Relaxed structures: P63/mmc Hf2S(0001) on P312 SrGeTeO6(0001)

9 cells of Hf2S(0001) on 4 of SrGeTeO6(0001), with [2-1-10] along [11-20]; the film is strained by +0.4% and +0.4% in the plane and −0.3% along its normal. The learned potential PET-MAD placed the film on the substrate, for up to three pairs of terminations. DFT then relaxed up to 6 Å on each side of the interface, with the rest of the substrate held and the rest of the film rigid, and the same atoms of each slab alone.

The interface (16 Ge, 36 Hf, 96 O, 18 S, 16 Sr and 16 Te atoms), relaxed in r2SCAN+rVV10:
198
Lattice="-10.1345 0 0 5.0672 -8.7767 0 0 0 46.08" pbc="T T F"
Sr -7.543 -4.412 6.501
Sr -10.077 -0.023 6.501
O -4.594 -4.415 7.625
O -7.127 -0.027 7.625
O -4.137 -7.067 7.699
O 1.003 -7.052 7.668
O -6.584 -6.139 7.655
O -1.534 -6.019 7.708
O 0.648 -4.414 7.73
O -6.67 -2.678 7.699
O -1.53 -2.663 7.668
O -9.118 -1.751 7.655
O -4.068 -1.63 7.708
O -1.886 -0.025 7.73
Te -2.498 -7.294 8.739
Te -5.031 -2.906 8.739
Te 2.508 -7.335 8.813
Ge -0.008 -5.891 8.753
Ge -5.048 -5.812 8.791
Te -0.026 -2.947 8.813
Ge -2.541 -1.503 8.753
Ge -7.582 -1.424 8.791
O -3.168 -8.772 9.842
O -6.009 -7.082 9.85
O -3.498 -6.027 9.836
O -5.701 -4.383 9.842
O -8.542 -2.694 9.85
O -6.032 -1.639 9.836
O -0.917 -7.146 9.854
O 1.558 -6.034 9.874
O -0.601 -4.44 9.87
O -3.451 -2.758 9.854
O -0.976 -1.645 9.874
O -3.134 -0.051 9.87
Sr -5.065 -8.768 11.49
Sr -7.599 -4.38 11.49
Sr -2.533 -4.398 11.488
Sr -5.067 -0.01 11.488
O -4.114 -7.1 13.113
O 0.953 -7.1 13.113
O -6.625 -6.052 13.113
O -1.558 -6.052 13.113
O -4.462 -4.401 13.113
O 0.605 -4.401 13.113
O -6.648 -2.712 13.113
O -1.58 -2.712 13.113
O -9.159 -1.664 13.113
O -4.092 -1.664 13.113
O -6.996 -0.013 13.113
O -1.929 -0.013 13.113
Te -2.534 -7.314 14.187
Te 2.534 -7.314 14.187
Ge -5.067 -5.851 14.187
Ge 0 -5.851 14.187
Te -5.067 -2.926 14.187
Te 0 -2.926 14.187
Ge -7.601 -1.463 14.187
Ge -2.534 -1.463 14.187
O -6.02 -7.1 15.262
O -0.953 -7.1 15.262
O -3.509 -6.052 15.262
O 1.558 -6.052 15.262
O -5.672 -4.401 15.262
O -0.605 -4.401 15.262
O -8.554 -2.712 15.262
O -3.487 -2.712 15.262
O -6.043 -1.664 15.262
O -0.976 -1.664 15.262
O -8.206 -0.013 15.262
O -3.139 -0.013 15.262
Sr -2.534 -4.388 16.886
Sr 2.534 -4.388 16.886
Sr -5.067 0 16.886
Sr 0 0 16.886
O -4.114 -7.1 18.51
O 0.953 -7.1 18.51
O -6.625 -6.052 18.51
O -1.558 -6.052 18.51
O -4.462 -4.401 18.51
O 0.605 -4.401 18.51
O -6.648 -2.712 18.51
O -1.58 -2.712 18.51
O -9.159 -1.664 18.51
O -4.092 -1.664 18.51
O -6.996 -0.013 18.51
O -1.929 -0.013 18.51
Te -2.534 -7.314 19.585
Te 2.534 -7.314 19.585
Ge -5.067 -5.851 19.585
Ge 0 -5.851 19.585
Te -5.067 -2.926 19.585
Te 0 -2.926 19.585
Ge -7.601 -1.463 19.585
Ge -2.534 -1.463 19.585
O -6.02 -7.1 20.66
O -0.953 -7.1 20.66
O -3.509 -6.052 20.66
O 1.558 -6.052 20.66
O -5.672 -4.401 20.66
O -0.605 -4.401 20.66
O -8.554 -2.712 20.66
O -3.487 -2.712 20.66
O -6.043 -1.664 20.66
O -0.976 -1.664 20.66
O -8.206 -0.013 20.66
O -3.139 -0.013 20.66
Sr 5.052 -8.761 22.286
Sr -2.525 -4.391 22.283
Sr 2.534 -4.405 22.282
Sr -5.065 -0.002 22.286
O -4.129 -7.101 23.923
O 0.97 -7.116 23.912
O -1.537 -6.064 23.905
O -6.627 -6.046 23.916
O -4.459 -4.424 23.886
O 0.614 -4.383 23.897
O -6.686 -2.704 23.881
O -1.591 -2.729 23.921
O -4.094 -1.682 23.905
O -9.192 -1.605 23.919
O -6.989 -0.018 23.901
O -1.918 -0.024 23.946
Te -5.11 -2.961 24.946
Te -2.543 -7.321 24.979
Te 2.558 -7.303 25.035
Ge -5.09 -5.859 25.021
Ge 0.045 -5.845 24.958
Te 0.014 -2.902 25.007
Ge -7.638 -1.453 25
Ge -2.533 -1.465 24.988
O -3.485 -6.015 26.044
O -0.568 -4.431 26.036
O -8.541 -2.708 26.048
O -6.061 -1.683 26.02
O -5.989 -7.12 26.074
O -0.97 -7.031 26.085
O 1.523 -6.101 26.099
O -5.631 -4.408 26.076
O -3.563 -2.65 26.089
O -1.063 -1.776 26.133
O -8.108 -0.001 26.113
O -3.169 -0.035 26.062
Sr -2.473 -4.293 27.316
Sr -5.164 -0.018 27.335
S -5.458 -8.048 29.795
S -2.086 -8.038 29.791
S 1.334 -8.033 29.846
S -7.142 -5.126 29.792
S -0.41 -5.133 29.785
S -8.836 -2.199 29.768
S -5.448 -2.209 29.786
S -2.095 -2.211 29.79
S -3.798 -5.146 29.854
Hf -0.397 -7.08 31.348
Hf 3.031 -7.058 31.338
Hf 1.311 -4.149 31.278
Hf -7.147 -1.234 31.32
Hf -3.77 -1.238 31.347
Hf -0.375 -1.226 31.283
Hf -3.773 -7.102 31.365
Hf -5.474 -4.151 31.361
Hf -2.081 -4.161 31.361
Hf -5.443 -6.106 33.812
Hf -2.068 -6.11 33.809
Hf 1.314 -6.099 33.797
Hf -7.144 -3.184 33.799
Hf -3.758 -3.183 33.808
Hf -0.371 -3.18 33.795
Hf -8.828 -0.265 33.8
Hf -5.45 -0.26 33.798
Hf -2.058 -0.258 33.796
S -5.443 -8.06 35.549
S -2.065 -8.06 35.549
S 1.313 -8.06 35.549
S -7.132 -5.135 35.549
S -3.754 -5.135 35.549
S -0.376 -5.135 35.549
S -8.821 -2.209 35.549
S -5.443 -2.209 35.549
S -2.065 -2.209 35.549
Hf -5.442 -6.108 37.311
Hf -2.064 -6.108 37.311
Hf 1.314 -6.108 37.311
Hf -7.131 -3.183 37.311
Hf -3.753 -3.183 37.311
Hf -0.375 -3.183 37.311
Hf -8.82 -0.257 37.311
Hf -5.442 -0.257 37.311
Hf -2.064 -0.257 37.311
Hf -3.746 -7.084 39.606
Hf -0.368 -7.084 39.606
Hf 3.01 -7.084 39.606
Hf -5.435 -4.159 39.606
Hf -2.057 -4.159 39.606
Hf 1.321 -4.159 39.606
Hf -7.124 -1.233 39.606
Hf -3.746 -1.233 39.606
Hf -0.368 -1.233 39.606

The strained slab of P63/mmc Hf2S(0001) alone (36 Hf and 18 S atoms), relaxed in r2SCAN+rVV10:
54
Lattice="-10.1345 0 0 5.0672 -8.7767 0 0 0 23.04" pbc="T T F"
S -5.474 -8.05 6.607
S -2.096 -8.05 6.607
S 1.282 -8.05 6.607
S -7.163 -5.125 6.607
S -3.785 -5.125 6.607
S -0.407 -5.125 6.607
S -8.852 -2.199 6.607
S -5.474 -2.199 6.607
S -2.096 -2.199 6.607
Hf -3.776 -7.081 8.128
Hf -0.397 -7.081 8.128
Hf 2.981 -7.081 8.127
Hf -5.465 -4.155 8.128
Hf -2.086 -4.155 8.128
Hf 1.292 -4.155 8.127
Hf -7.154 -1.23 8.128
Hf -3.776 -1.23 8.128
Hf -0.397 -1.23 8.128
Hf -5.457 -6.11 10.605
Hf -2.079 -6.11 10.605
Hf 1.299 -6.11 10.605
Hf -7.146 -3.184 10.605
Hf -3.768 -3.185 10.605
Hf -0.39 -3.185 10.605
Hf -8.836 -0.259 10.605
Hf -5.457 -0.259 10.605
Hf -2.079 -0.259 10.605
S -5.456 -8.062 12.349
S -2.077 -8.062 12.349
S 1.301 -8.062 12.349
S -7.145 -5.136 12.349
S -3.766 -5.136 12.349
S -0.388 -5.136 12.349
S -8.834 -2.21 12.349
S -5.456 -2.21 12.349
S -2.078 -2.21 12.349
Hf -5.454 -6.11 14.112
Hf -2.076 -6.11 14.112
Hf 1.302 -6.11 14.112
Hf -7.143 -3.184 14.112
Hf -3.765 -3.184 14.112
Hf -0.387 -3.184 14.112
Hf -8.832 -0.258 14.112
Hf -5.454 -0.258 14.112
Hf -2.076 -0.258 14.112
Hf -3.758 -7.086 16.407
Hf -0.38 -7.086 16.407
Hf 2.998 -7.086 16.407
Hf -5.447 -4.16 16.407
Hf -2.069 -4.16 16.407
Hf 1.309 -4.16 16.407
Hf -7.136 -1.234 16.407
Hf -3.758 -1.234 16.407
Hf -0.38 -1.234 16.407

The interface (16 Ge, 36 Hf, 96 O, 18 S, 16 Sr and 16 Te atoms), relaxed in r2SCAN+rVV10:
198
Lattice="-10.1345 0 0 5.0672 -8.7767 0 0 0 48" pbc="T T F"
Sr -7.543 -4.412 7.256
Sr -10.077 -0.023 7.256
O 1.003 -7.052 8.424
O -6.584 -6.139 8.411
O -4.594 -4.415 8.381
O -1.53 -2.663 8.424
O -9.118 -1.751 8.411
O -7.127 -0.027 8.381
O -4.137 -7.067 8.454
O -1.534 -6.019 8.464
O 0.648 -4.414 8.485
O -6.67 -2.678 8.454
O -4.068 -1.63 8.464
O -1.886 -0.025 8.485
Te -2.498 -7.294 9.494
Ge -0.008 -5.891 9.508
Ge -5.048 -5.812 9.546
Te -5.031 -2.906 9.494
Ge -2.541 -1.503 9.508
Ge -7.582 -1.424 9.546
Te 2.508 -7.335 9.568
Te -0.026 -2.947 9.568
O -3.168 -8.772 10.598
O -6.009 -7.082 10.605
O -0.917 -7.146 10.609
O -3.498 -6.027 10.591
O 1.558 -6.034 10.63
O -5.701 -4.383 10.598
O -0.601 -4.44 10.626
O -3.451 -2.758 10.609
O -8.542 -2.694 10.605
O -6.032 -1.639 10.591
O -0.976 -1.645 10.63
O -3.134 -0.051 10.626
Sr -5.065 -8.768 12.245
Sr -7.599 -4.38 12.245
Sr -2.533 -4.398 12.244
Sr -5.067 -0.01 12.244
O -4.114 -7.1 13.868
O 0.953 -7.1 13.868
O -6.625 -6.052 13.868
O -1.558 -6.052 13.868
O -4.462 -4.401 13.868
O 0.605 -4.401 13.868
O -6.648 -2.712 13.868
O -1.58 -2.712 13.868
O -9.159 -1.664 13.868
O -4.092 -1.664 13.868
O -6.996 -0.013 13.868
O -1.929 -0.013 13.868
Te -2.534 -7.314 14.943
Te 2.534 -7.314 14.943
Ge -5.067 -5.851 14.943
Ge 0 -5.851 14.943
Te -5.067 -2.926 14.943
Te 0 -2.926 14.943
Ge -7.601 -1.463 14.943
Ge -2.534 -1.463 14.943
O -6.02 -7.1 16.017
O -0.953 -7.1 16.017
O -3.509 -6.052 16.017
O 1.558 -6.052 16.017
O -5.672 -4.401 16.017
O -0.605 -4.401 16.017
O -8.554 -2.712 16.017
O -3.487 -2.712 16.017
O -6.043 -1.664 16.017
O -0.976 -1.664 16.017
O -8.206 -0.013 16.017
O -3.139 -0.013 16.017
Sr -2.534 -4.388 17.641
Sr 2.534 -4.388 17.641
Sr -5.067 0 17.641
Sr 0 0 17.641
O -4.114 -7.1 19.265
O 0.953 -7.1 19.265
O -6.625 -6.052 19.265
O -1.558 -6.052 19.265
O -4.462 -4.401 19.265
O 0.605 -4.401 19.265
O -6.648 -2.712 19.265
O -1.58 -2.712 19.265
O -9.159 -1.664 19.265
O -4.092 -1.664 19.265
O -6.996 -0.013 19.265
O -1.929 -0.013 19.265
Te -2.534 -7.314 20.34
Te 2.534 -7.314 20.34
Ge -5.067 -5.851 20.34
Ge 0 -5.851 20.34
Te -5.067 -2.926 20.34
Te 0 -2.926 20.34
Ge -7.601 -1.463 20.34
Ge -2.534 -1.463 20.34
O -6.02 -7.1 21.415
O -0.953 -7.1 21.415
O -3.509 -6.052 21.415
O 1.558 -6.052 21.415
O -5.672 -4.401 21.415
O -0.605 -4.401 21.415
O -8.554 -2.712 21.415
O -3.487 -2.712 21.415
O -6.043 -1.664 21.415
O -0.976 -1.664 21.415
O -8.206 -0.013 21.415
O -3.139 -0.013 21.415
Sr 0.008 -8.772 23.039
Sr 5.064 -8.775 23.04
Sr -2.521 -4.39 23.038
Sr 2.524 -4.391 23.038
O -4.084 -1.665 24.65
O -4.136 -7.095 24.658
O 0.969 -7.122 24.689
O -1.548 -6.057 24.668
O -6.634 -6.009 24.686
O -4.438 -4.413 24.663
O 0.623 -4.397 24.681
O -6.679 -2.709 24.651
O -1.575 -2.74 24.691
O -9.176 -1.624 24.69
O -6.985 -0.032 24.665
O -1.903 -0.004 24.678
Te -2.559 -7.336 25.718
Ge 0.042 -5.853 25.732
Te -5.099 -2.938 25.703
Ge -2.496 -1.455 25.722
Te 2.576 -7.291 25.791
Ge -5.094 -5.849 25.778
Te 0.035 -2.91 25.791
Ge -7.636 -1.464 25.783
O -5.989 -7.092 26.841
O -1.01 -7.007 26.841
O -3.522 -6.072 26.804
O -0.539 -4.434 26.83
O -8.53 -2.71 26.843
O -3.565 -2.581 26.837
O -6.062 -1.677 26.793
O -3.073 -0.035 26.82
O 1.504 -6.147 26.897
O -5.584 -4.385 26.859
O -1.041 -1.77 26.896
O -8.128 -0.005 26.87
Sr -2.548 -4.315 27.931
Sr 0.011 -8.738 27.981
Hf -8.169 -0.079 30.85
Hf 1.618 -6.163 30.93
Hf -4.833 -5.923 30.873
Hf -6.49 -2.982 30.852
Hf -1.83 -0.209 30.923
Hf -1.635 -6.055 31.039
Hf -0.082 -3.145 30.958
Hf -3.342 -3.071 31.082
Hf -5.028 -0.179 31.177
Hf -4.995 -7.981 33.154
Hf -6.687 -5.048 33.158
Hf -8.359 -2.117 33.163
Hf 1.768 -7.965 33.35
Hf 0.073 -5.05 33.293
Hf -3.305 -5.046 33.332
Hf -1.62 -2.101 33.31
Hf -1.642 -7.962 33.36
Hf -5.009 -2.139 33.368
S -3.343 -7.007 35.046
S 3.483 -6.978 35.011
S -5.022 -4.098 35.048
S 1.784 -4.058 35.003
S 0.1 -1.13 35.007
S 0.074 -6.983 35.076
S -1.607 -4.064 35.061
S -6.718 -1.16 35.054
S -3.298 -1.143 35.081
Hf -4.997 -7.97 36.799
Hf -1.618 -7.97 36.799
Hf 1.76 -7.97 36.799
Hf -6.686 -5.044 36.799
Hf -3.307 -5.044 36.799
Hf 0.071 -5.044 36.799
Hf -8.375 -2.119 36.799
Hf -4.997 -2.119 36.799
Hf -1.618 -2.119 36.799
Hf -4.997 -6.017 39.206
Hf -1.619 -6.017 39.206
Hf 1.759 -6.017 39.206
Hf -6.686 -3.092 39.206
Hf -3.308 -3.092 39.206
Hf 0.07 -3.092 39.206
Hf -8.375 -0.166 39.206
Hf -4.997 -0.166 39.206
Hf -1.619 -0.166 39.206
S -3.312 -6.993 40.735
S 0.066 -6.993 40.735
S 3.445 -6.993 40.735
S -5.001 -4.068 40.735
S -1.623 -4.068 40.735
S 1.756 -4.068 40.735
S -6.69 -1.142 40.735
S -3.312 -1.142 40.735
S 0.066 -1.142 40.735

The strained slab of P63/mmc Hf2S(0001) alone (36 Hf and 18 S atoms), relaxed in r2SCAN+rVV10:
54
Lattice="-10.1345 0 0 5.0672 -8.7767 0 0 0 23.04" pbc="T T F"
Hf -4.992 -6.011 6.633
Hf -1.614 -6.011 6.633
Hf 1.764 -6.011 6.633
Hf -6.681 -3.086 6.633
Hf -3.303 -3.086 6.633
Hf 0.075 -3.086 6.633
Hf -8.37 -0.16 6.633
Hf -4.992 -0.16 6.633
Hf -1.614 -0.16 6.633
Hf -4.983 -7.967 8.949
Hf -1.605 -7.967 8.949
Hf 1.773 -7.967 8.949
Hf -6.672 -5.041 8.949
Hf -3.294 -5.041 8.949
Hf 0.084 -5.041 8.949
Hf -8.361 -2.116 8.949
Hf -4.983 -2.116 8.949
Hf -1.605 -2.116 8.949
S -3.293 -6.992 10.716
S 0.085 -6.992 10.716
S 3.463 -6.992 10.716
S -4.982 -4.066 10.716
S -1.604 -4.066 10.716
S 1.774 -4.066 10.716
S -6.672 -1.14 10.716
S -3.293 -1.14 10.716
S 0.085 -1.14 10.716
Hf -4.985 -7.966 12.472
Hf -1.606 -7.966 12.472
Hf 1.772 -7.966 12.472
Hf -6.674 -5.04 12.472
Hf -3.295 -5.04 12.472
Hf 0.083 -5.04 12.472
Hf -8.363 -2.115 12.472
Hf -4.984 -2.115 12.472
Hf -1.606 -2.115 12.472
Hf -4.985 -6.013 14.878
Hf -1.607 -6.013 14.878
Hf 1.771 -6.013 14.878
Hf -6.674 -3.088 14.878
Hf -3.296 -3.088 14.878
Hf 0.082 -3.088 14.878
Hf -8.363 -0.162 14.878
Hf -4.985 -0.162 14.878
Hf -1.607 -0.162 14.878
S -3.3 -6.989 16.407
S 0.078 -6.989 16.407
S 3.457 -6.989 16.407
S -4.989 -4.064 16.407
S -1.611 -4.064 16.407
S 1.768 -4.064 16.407
S -6.678 -1.138 16.407
S -3.3 -1.138 16.407
S 0.079 -1.138 16.407
